Relaxed structures: amorphous Mo45B40Ti10W5

A learned potential made each cell by melting and quenching, and DFT then relaxed it at 0 K.

A cell of the glass, with its volume free (40 B, 45 Mo, 10 Ti and 5 W atoms), relaxed in r2SCAN:
100
Lattice="10.6326 0 0 0 10.6326 0 0 0 10.6326" pbc="T T T"
Mo 1.19 0.418 0.036
B 7.283 0.801 0.019
Mo 8.358 9.213 0.106
B 2.25 6.661 0.275
Mo 2.699 2.939 0.438
W 3.058 8.784 0.39
Mo 9.385 1.035 0.562
B 5.713 1.35 0.563
Mo 0.427 7.837 0.69
Ti 9.216 5.155 0.773
Mo 6.649 6.224 0.811
Mo 7.386 3.061 0.962
Mo 1.133 4.908 1.082
B 5.044 7.829 1.355
B 2.932 0.695 1.528
B 8.847 7.283 1.474
Mo 3.876 5.58 1.595
B 9.782 3.116 1.677
B 5.767 4.476 2.019
B 10.548 10.531 2.096
Mo 4.508 2.41 2.155
B 8.826 10.208 2.189
Mo 1.1 1.973 2.321
B 10.287 6.52 2.348
Mo 4.686 9.988 2.296
Mo 6.897 0.675 2.358
Mo 7.162 8.567 2.375
B 3.698 7.929 2.472
Mo 1.857 9.555 2.55
B 8.58 3.837 2.724
W 1.848 6.799 3.032
Mo 9.199 1.636 3.35
Mo 8.27 6.045 3.339
Mo 9.898 8.647 3.34
B 4.67 4.427 3.415
Mo 10.528 4.445 3.462
Ti 5.524 6.844 3.537
Mo 2.489 3.988 3.623
W 6.701 3.399 3.744
B 0.479 0.217 3.802
B 5.34 1.178 3.896
B 8.092 10.078 3.88
Mo 3.009 0.772 4.005
B 10.376 6.616 4.127
Mo 3.513 8.405 4.648
Mo 5.879 9.643 4.844
Mo 1.046 1.923 5.216
Mo 7.953 8.018 5.264
Ti 7.163 1.226 5.382
Mo 4.446 2.862 5.362
Mo 4.171 5.615 5.41
B 4.806 0.806 5.488
B 0.627 4.087 5.455
B 10.324 7.856 5.47
Mo 1.236 9.41 5.476
Mo 9.546 0.026 5.565
Mo 1.607 6.099 5.57
Ti 9.019 3.17 5.826
Ti 6.938 5.518 5.784
B 5.411 7.538 5.816
B 6.604 3.324 5.962
B 2.346 3.873 5.971
Mo 9.7 5.787 6.055
B 7.624 9.956 6.614
B 4.682 8.961 6.667
Mo 3.153 10.612 6.764
B 0.782 7.72 6.948
B 5.34 4.193 6.984
B 8.057 6.735 7.328
Mo 3.123 7.562 7.28
Mo 9.46 8.712 7.518
Ti 5.579 0.338 7.555
Mo 0.65 3.714 7.565
Ti 0.167 0.971 7.795
Ti 3.258 2.525 7.775
Mo 3.335 5.063 7.83
Mo 6.496 8.368 7.751
Mo 6.97 3.022 8.055
B 9.195 2.543 8.169
Mo 8.877 4.73 8.294
W 6.149 5.728 8.439
Mo 8.084 0.519 8.465
B 4.231 9.204 8.533
B 2.165 0.708 8.615
Mo 1.541 9.215 8.724
Ti 0.808 6.248 8.881
B 1.601 2.209 9.216
B 1.823 4.063 9.366
B 10.027 10.108 9.4
B 6.1 1.428 9.519
Mo 8.597 6.885 9.538
B 10.216 8.35 9.49
Mo 4.347 7.044 9.738
B 6.546 7.612 9.79
Mo 3.863 0.756 9.974
B 7.357 4.585 9.953
Mo 10.445 3.13 10.106
B 2.94 5.173 10.165
Ti 5.132 3.877 10.3
W 5.822 9.661 10.276

A cell of the glass, with its volume free (40 B, 45 Mo, 10 Ti and 5 W atoms), relaxed in r2SCAN:
100
Lattice="10.6384 0 0 0 10.6384 0 0 0 10.6384" pbc="T T T"
Mo 8.715 1.072 0.023
W 6.248 3.26 0.041
Ti 0.569 0.445 0.335
B 4.019 3.539 0.255
B 9.362 9.458 0.461
Mo 0.597 8.109 0.678
B 2.863 8.504 0.705
Mo 0.839 5.268 0.854
Mo 4.879 5.536 0.895
B 9.576 6.323 1.056
B 4.234 7.564 1.106
Mo 3.827 1.507 1.256
W 7.309 9.63 1.446
W 7.395 6.469 1.528
B 9.143 8.117 1.612
B 8.001 2.846 1.756
Mo 4.632 9.605 1.826
Mo 10.482 2.538 1.876
B 4.874 3.46 1.901
W 2.667 4.012 1.999
B 8.449 1.131 2.122
Mo 2.118 10.069 2.139
Mo 6.129 1.569 2.512
Mo 2.678 7.007 2.527
Mo 9.271 4.621 2.608
Ti 10.006 10.074 2.789
B 4.291 5.178 3.041
Mo 6.551 4.429 3.129
Mo 5.327 7.211 3.17
B 7.856 0.092 3.329
Mo 10.307 7.018 3.332
B 4.095 0.628 3.399
Ti 1.858 1.716 3.529
Mo 7.932 8.351 3.562
B 1.143 8.629 3.652
B 7.987 6.107 3.829
Mo 1.225 4.842 3.926
Mo 4.055 2.977 3.993
Mo 8.407 2.146 4.066
B 10.462 3.132 4.064
Mo 5.917 9.97 4.14
B 1.134 10.333 4.244
Mo 3.149 9.282 4.455
B 1.766 7.28 4.715
Ti 8.955 4.631 5.262
Ti 3.705 5.531 5.316
Mo 0.006 1.321 5.425
Mo 6.2 3.279 5.353
W 8.454 10.337 5.445
B 7.021 8.552 5.606
B 2.057 0.457 5.66
Mo 4.394 0.956 5.735
Mo 6.691 6.143 5.727
Mo 8.981 7.44 5.762
Mo 0.556 9.035 5.935
B 6.738 1.147 6.019
Mo 1.819 3.232 6.07
Ti 4.953 8.166 6.05
Mo 0.725 5.897 6.249
B 4.123 3.285 6.422
B 6.319 10.067 6.376
Mo 8.421 2.574 6.911
B 2.777 10.138 6.941
B 5.28 4.697 6.96
B 9.967 0.1 7.109
B 10.404 3.858 7.083
Mo 2.735 7.85 7.119
B 9.2 9.205 7.149
B 7.05 4.423 7.16
B 1.131 0.266 7.272
B 4.294 6.201 7.566
B 2.493 5.742 7.669
Mo 2.909 1.682 7.847
Mo 7.178 8.322 7.838
Mo 5.758 2.416 7.925
Mo 8.972 5.509 7.931
B 9.383 7.733 7.931
Mo 7.763 0.299 8.041
Mo 4.837 10.042 8.053
Mo 10.615 1.876 8.337
B 4.822 7.705 8.327
B 7.495 3.869 8.734
Mo 3.841 4.208 8.67
Mo 0.74 7.209 8.699
Mo 1 4.505 8.847
Ti 6.238 5.746 8.948
Mo 10.159 9.638 9.04
B 7.686 2.242 9.158
Ti 2.553 9.871 9.434
B 4.298 2.168 9.706
Mo 3.116 6.834 9.775
B 10.098 5.862 9.905
B 7.901 9.658 9.9
Mo 8.598 7.49 10.058
Ti 5.947 0.502 10.176
Mo 2.084 2.554 10.324
Ti 5.755 8.24 10.316
B 10.518 2.648 10.367
Mo 8.887 4.084 10.516
B 2.785 4.759 10.527

A cell of the glass, with its volume free (40 B, 45 Mo, 10 Ti and 5 W atoms), relaxed in r2SCAN:
100
Lattice="10.6643 0 0 0 10.6643 0 0 0 10.6643" pbc="T T T"
Mo 2.635 1.922 0.181
B 8.804 5.979 0.209
B 6.251 8.9 0.172
Mo 7.745 1.244 0.393
B 2.796 7.958 0.39
Mo 2.823 5.251 0.474
B 9.643 10.642 0.532
B 4.342 3.317 0.715
Mo 0.578 7.117 0.75
B 9.96 8.953 0.791
W 4.154 9.897 0.761
B 6.162 3.342 1.103
Mo 5.131 7.198 1.142
Ti 10.381 2.074 1.242
Mo 1.398 9.845 1.197
Mo 8.099 7.826 1.264
B 1.045 4.01 1.47
Mo 7.205 5.392 1.95
B 2.94 0.696 2.139
Mo 9.822 5.213 2.066
Mo 4.698 4.784 2.348
Mo 5.142 1.677 2.382
B 7.186 0.864 2.474
Mo 6.367 9.537 2.476
Mo 8.996 10.222 2.524
Mo 2.593 2.912 2.689
Mo 8.125 2.919 2.686
Ti 2.954 7.562 2.677
Mo 1.611 5.521 3.058
W 0.004 8.1 3.079
Mo 1.075 0.431 3.508
B 9.6 1.354 3.706
Mo 0.147 3.229 3.714
Mo 5.615 7.222 3.693
Ti 3.991 9.776 3.66
B 4.511 3.249 3.917
B 8.669 4.831 3.932
Mo 8.331 7.202 3.927
Mo 7.398 1.211 4.633
Ti 6.416 4.417 4.567
W 3.639 5.328 4.677
B 1.855 4.024 4.846
B 5.198 0.529 4.93
B 5.426 2.318 5.048
B 3.851 7.703 5.038
B 2.401 10.403 4.98
Mo 10.584 5.707 5.087
W 1.72 8.33 5.121
Mo 9.613 9.937 5.063
Ti 3.176 1.885 5.18
B 10.266 1.491 5.319
B 10.254 7.859 5.407
B 8.327 5.522 5.503
Ti 6.764 9.495 5.474
B 6.806 6.501 5.564
Mo 8.765 3.334 5.664
B 6.633 2.939 6.215
B 5.316 5.656 6.196
B 2.689 3.946 6.353
Mo 3.924 9.747 6.38
Ti 0.506 3.327 6.521
Mo 1.186 0.337 6.598
Mo 8.548 7.471 6.678
B 0.539 7.039 6.823
Mo 5.529 7.722 6.914
Mo 5.624 1.184 7.025
Ti 2.903 6.338 6.951
B 9.421 5.065 7.074
B 8.638 9.644 7.128
Mo 4.648 3.772 7.381
Mo 7.172 5.151 7.43
Mo 9.404 1.081 7.479
B 0.422 5.424 7.572
Mo 0.048 8.994 7.621
B 7.312 10.549 7.593
B 7.19 8.826 7.756
Mo 3.154 1.496 8.033
B 0.933 1.931 8.143
B 5.098 5.894 8.055
Mo 7.599 2.784 8.264
Mo 1.967 3.949 8.564
B 3.66 5.335 8.939
Mo 9.574 6.673 8.943
Mo 5.525 9.844 8.894
B 7.086 0.776 8.978
Mo 1.594 6.806 9.092
Ti 2.399 9.517 9.129
Mo 6.982 7.164 9.378
W 4.232 7.472 9.388
Mo 8.505 9.585 9.466
Mo 0.324 0.428 9.558
B 3.812 3.577 9.646
B 3.847 0.43 9.719
B 9.561 2.381 9.651
B 0.671 2.536 9.727
B 0.143 8.671 9.825
Ti 5.432 1.996 9.886
Mo 5.566 4.858 10.094
Mo 0.003 4.553 10.216
Mo 8.124 3.808 10.643

A cell of the glass, with its volume free (40 B, 45 Mo, 10 Ti and 5 W atoms), relaxed in r2SCAN:
100
Lattice="10.6404 0 0 0 10.6404 0 0 0 10.6404" pbc="T T T"
B 7.765 1.978 0.042
B 8.713 0.372 0.242
B 0.79 2.607 0.239
Mo 7.082 4.705 0.277
W 4.138 9.525 0.436
Ti 5.316 2.088 0.741
B 0.117 6.644 0.902
B 9.635 7.986 0.936
B 1.705 9.64 1.033
Mo 7.537 8.825 1.138
Mo 5.851 6.897 1.198
Mo 2.352 1.011 1.257
Mo 0.072 4.557 1.369
B 5.828 10.396 1.474
Mo 2.19 6.426 1.666
B 3.856 7.791 1.718
Mo 10.025 1.839 1.769
Mo 10.284 9.926 1.842
B 1.397 2.841 1.961
Mo 4.529 4.797 1.973
Mo 8.193 3.544 2.1
B 2.161 4.335 2.116
Mo 7.591 0.777 2.164
Mo 8.614 6.342 2.155
B 4.986 8.814 2.607
B 6.703 5.256 2.685
Ti 0.164 7.58 3.019
Mo 2.414 9.182 3.011
Ti 4.388 0.412 3.106
Mo 3.351 2.751 3.117
B 6.434 9.723 3.154
Mo 6.052 3.057 3.398
B 9.665 4.714 3.369
B 2.751 5.194 3.423
B 9.571 0.527 3.666
Mo 6.702 7.488 3.721
Mo 4.097 6.98 3.844
Mo 1.155 1.201 3.879
Mo 8.606 9.149 3.942
Mo 0.992 3.942 4.105
B 5.681 5.306 4.138
B 0.222 9.741 4.129
W 8.933 2.566 4.406
Mo 7.008 0.657 4.741
Mo 7.806 5.081 4.773
B 4.922 1.745 4.907
Ti 1.849 6.659 4.974
Mo 5.036 9.326 5.032
W 3.881 4.43 5.068
Mo 10.128 5.878 5.191
B 8.185 7.397 5.434
Ti 2.263 9.646 5.614
B 0.442 2.509 5.827
Mo 9.837 0.468 5.933
Mo 10.337 8.339 5.935
Mo 3.058 2.244 6.141
W 6.145 3.267 6.077
Mo 5.83 6.577 6.144
B 3.831 7.843 6.168
B 1.273 0.997 6.292
B 3.462 6.121 6.38
B 7.805 1.733 6.555
Ti 7.526 9.302 6.837
Mo 9.094 3.508 6.948
Ti 1.468 4.531 6.937
Mo 5.642 0.656 7.056
B 7.132 4.91 7.224
B 0.122 6.404 7.394
Mo 8.486 6.762 7.517
B 9.634 9.625 7.574
B 4.32 6.873 7.744
Mo 2.144 7.438 7.732
B 4.604 2.496 7.765
Mo 4.181 4.731 7.996
Mo 4.896 8.953 8.033
Mo 1.103 10.122 7.99
Mo 0.799 2.282 8.183
B 10.554 8.039 8.182
B 2.935 2.935 8.336
B 9.982 5.044 8.32
Ti 8.723 0.97 8.527
B 8.113 4.773 8.722
Mo 6.629 2.943 8.773
B 7.128 8.256 8.908
Ti 3.642 0.872 9.103
Mo 6.193 6.184 9.074
B 2.937 9.073 9.084
B 4.395 2.977 9.407
Mo 1.096 5.59 9.584
W 9.112 9.121 9.598
Mo 9.479 3.362 9.881
Mo 6.573 10.573 9.864
Mo 3.678 6.94 10.033
B 5.812 8.248 10.032
Mo 0.297 0.605 10.146
Mo 9.091 6.349 10.09
B 2.174 10.154 10.125
B 4.925 4.407 10.275
Mo 0.934 8.235 10.268
Ti 2.736 3.725 10.632

A cell of the glass, with its volume free (40 B, 45 Mo, 10 Ti and 5 W atoms), relaxed in r2SCAN:
100
Lattice="10.621 0 0 0 10.621 0 0 0 10.621" pbc="T T T"
Mo 2.05 7.465 0.119
Mo 4.694 2.134 0.249
Mo 10.107 6.692 0.331
B 3.638 4.083 0.682
B 5.872 6.123 0.752
B 2.576 2.718 0.903
Mo 8.59 4.218 1.025
B 9.793 2.381 1.119
Mo 5.309 10.347 1.095
Mo 1.445 4.618 1.256
Mo 7.362 1.668 1.438
B 1.129 10.388 1.418
W 5.854 3.927 1.67
B 0.546 8.737 1.715
Ti 9.588 0.096 1.836
Mo 3.956 6.028 1.798
Mo 6.097 8.139 1.752
Mo 3.085 0.727 1.885
Mo 8.803 8.091 2.051
Ti 3.182 8.643 2.249
B 5.321 1.618 2.524
B 9.511 5.855 2.48
Mo 0.894 1.916 2.584
Mo 7.063 6.054 2.776
Ti 3.49 3.133 3.031
Mo 0.951 7.027 3.038
B 2.431 5.197 3.247
Mo 7.039 10.388 3.189
Mo 8.94 2.413 3.335
B 8.676 4.626 3.485
Mo 0.288 4.395 3.709
B 3.112 6.689 3.807
Mo 1.364 10.032 3.788
B 7.275 8.103 3.86
B 10.178 0.654 4.035
B 2.559 1.388 4.214
Mo 4.88 5.061 4.234
Mo 4.988 7.912 4.157
Mo 6.337 2.665 4.309
Mo 9.269 9.228 4.33
Ti 4.564 0.329 4.355
B 7.197 4.832 4.614
Ti 9.308 6.498 4.721
B 3.31 9.246 4.807
B 0.367 8.21 4.856
Ti 0.716 2.235 5.348
Mo 2.435 5.109 5.45
B 0.026 0.019 5.621
W 8.57 1.014 5.57
Mo 2.172 7.698 5.709
Mo 8.777 3.898 5.8
Ti 6.672 6.699 5.793
Mo 6.793 9.591 5.764
B 6.038 1.303 6.025
Ti 3.623 2.484 6.145
B 0.314 4.494 6.084
B 4.38 6.416 6.109
B 8.405 7.968 6.178
Mo 2.325 0.067 6.285
B 7.101 2.572 6.684
Mo 5.708 4.481 6.744
Mo 4.47 8.68 6.836
B 4.823 0.387 6.868
B 1.763 3.89 7.128
Mo 10.215 8.762 7.086
B 1.706 2.128 7.541
B 8.742 2.242 7.458
B 1.094 7.036 7.574
Ti 9.203 6.202 7.708
B 5.323 6.665 7.677
Mo 10.504 0.693 7.778
W 7.387 0.487 7.873
W 3.181 6.121 8.038
Mo 10.473 3.391 8.134
B 6.797 5.924 8.14
Mo 7.125 8.235 8.11
Mo 5.385 2.238 8.279
Mo 7.735 3.939 8.549
Mo 2.194 8.857 8.545
Mo 3.039 0.734 8.727
B 8.965 9.853 8.771
B 0.232 7.572 8.98
Mo 5.198 10.039 9.013
Mo 2.767 3.391 9.231
Mo 0.987 5.408 9.19
B 9.115 8.071 9.252
Mo 5.221 4.773 9.647
B 9.393 4.91 9.663
Mo 8.884 1.571 9.84
Mo 4.707 7.547 9.896
B 6.559 1.019 10.028
B 6.749 2.942 10.236
W 7.602 6.475 10.161
Mo 10.566 9.487 10.243
B 3.075 5.477 10.31
B 10.283 3.557 10.39
Ti 0.966 1.569 10.477
B 3.559 9.422 10.475
Mo 7.647 9.626 10.547
B 2.065 10.156 10.56

A cell of the glass, with its volume free (40 B, 45 Mo, 10 Ti and 5 W atoms), relaxed in r2SCAN:
100
Lattice="10.6156 0 0 0 10.6156 0 0 0 10.6156" pbc="T T T"
B 5.383 4.864 0.102
B 3.613 7.304 0.179
Mo 1.396 10.507 0.213
B 2.058 8.203 0.402
Mo 9.514 1.421 0.588
Mo 1.804 2.566 0.683
B 4.907 3.096 0.837
Mo 10.442 7.866 1.134
Ti 6.612 1.589 1.232
Mo 4.085 9.165 1.246
W 8.056 9.447 1.179
B 9.205 5.861 1.311
B 8.034 7.17 1.356
Mo 5.631 6.872 1.513
Mo 3.48 4.695 1.628
B 10.176 10.159 1.709
B 2.907 0.54 1.839
B 6.096 10.099 1.892
Ti 0.695 5.216 1.999
B 0.16 2.991 2.127
Ti 8.538 3.715 2.139
B 4.697 0.426 2.178
Mo 5.987 4.342 2.333
Mo 2.811 7.101 2.416
Mo 1.54 9.281 2.494
B 1.798 3.316 2.858
Ti 3.91 2.325 2.974
Mo 8.449 0.548 3.238
B 9.743 2.216 3.203
W 6.974 8.386 3.268
B 6.768 2.613 3.441
B 4.629 8.132 3.433
Mo 8.69 6.193 3.469
Ti 1.003 1.092 3.668
Mo 9.727 8.965 3.656
Mo 3.404 10.047 3.874
Mo 6.007 0.667 3.998
Mo 0.619 6.846 4.048
Mo 2.905 4.859 4.069
Mo 0.026 3.952 4.281
Ti 5.657 6.245 4.283
B 1.144 9.329 4.736
B 2.103 2.901 4.755
B 7.783 9.574 4.954
W 8.576 2.505 5.146
Mo 5.727 3.598 5.189
Mo 3.112 7.55 5.214
B 7.626 0.536 5.631
W 3.713 1.324 5.618
Ti 5.52 9.054 5.6
B 9.939 5.8 5.652
B 4.084 5.468 5.857
Mo 9.791 10.38 5.875
Mo 8.259 7.568 5.989
B 5.956 0.766 6.187
Mo 7.886 4.956 6.192
Ti 1.552 5.211 6.17
Ti 0.36 7.813 6.343
Mo 0.785 2.227 6.489
B 10.067 4.164 6.534
Mo 2.116 10.061 6.578
Mo 5.739 6.692 6.843
Mo 3.514 3.496 6.913
B 7.182 2.894 6.967
B 8.359 1.326 7.081
B 5.512 2.275 7.098
B 3.897 8.437 7.142
B 2.292 7.926 7.488
B 9.442 8.853 7.547
Mo 7.435 9.897 7.521
Mo 4.739 0.185 7.856
Mo 3.469 6.021 8.036
B 5.411 8.718 7.982
Mo 9.844 5.9 8.109
B 1.343 6.548 8.077
B 7.563 6.134 8.181
Mo 9.061 3.127 8.332
W 6.006 4.284 8.331
Mo 9.94 0.322 8.516
Mo 1.179 3.941 8.513
Ti 2.336 1.324 8.571
B 4.657 2.272 8.599
Mo 6.933 1.611 9.013
Mo 0.635 8.509 9.007
Mo 3.347 9.002 9.233
Mo 5.668 7.059 9.413
B 0.337 2.054 9.509
Mo 8.496 8.069 9.457
Mo 3.556 3.737 9.705
B 8.216 10.441 9.839
Mo 6.082 9.69 10.026
B 3.984 5.784 10.208
Mo 7.7 5.382 10.33
Mo 1.671 6.056 10.261
B 9.922 6.334 10.323
Mo 4.219 1.101 10.548
B 8.049 3.02 10.488
B 9.852 9.783 10.499
B 6.431 3.498 10.612
Mo 10.123 4.06 10.586
